Relaxed crystal structures

Ba5In4Te4S7 (Imm2), relaxed in r2SCAN:
{"group": "Imm2", "cell": {"a": 4.41, "b": 39.483, "c": 7.431}, "sites": [["Ba", "2a", 0, 0, 0], ["Ba", "4d", 0, 0.1134, 0.15], ["Ba", "4d", 0, 0.1841, 0.6495], ["In", "4d", 0, 0.3022, 0.6274], ["In", "4d", 0, 0.4463, 0.0084], ["Te", "4d", 0, 0.0887, 0.6486], ["Te", "4d", 0, 0.2401, 0.0611], ["S", "2b", 0, 0.5, 0.1823], ["S", "4d", 0, 0.3414, 0.8805], ["S", "4d", 0, 0.3474, 0.3977], ["S", "4d", 0, 0.4478, 0.6761]]}

Ba2YInTe5 (Cmc21), relaxed in r2SCAN:
{"group": "Cmc2_1", "cell": {"a": 4.565, "b": 20.475, "c": 14.324}, "sites": [["Ba", "4a", 0, 0.1196, 0], ["Ba", "4a", 0, 0.1302, 0.3655], ["Y", "4a", 0, 0.2088, 0.6624], ["In", "4a", 0, 0.4425, 0.2485], ["Te", "4a", 0, 0.0501, 0.632], ["Te", "4a", 0, 0.2919, 0.0196], ["Te", "4a", 0, 0.3097, 0.3147], ["Te", "4a", 0, 0.3549, 0.6802], ["Te", "4a", 0, 0.4965, 0.9184]]}

Ba3In2Te2S4 (Imm2), relaxed in r2SCAN:
{"group": "Imm2", "cell": {"a": 4.312, "b": 22.47, "c": 7.587}, "sites": [["Ba", "2a", 0, 0, 0.15], ["Ba", "4d", 0, 0.1382, 0.6601], ["In", "4d", 0, 0.3458, 0.641], ["Te", "4d", 0, 0.2311, 0.0766], ["S", "4d", 0, 0.4132, 0.8927], ["S", "4d", 0, 0.4208, 0.4047]]}
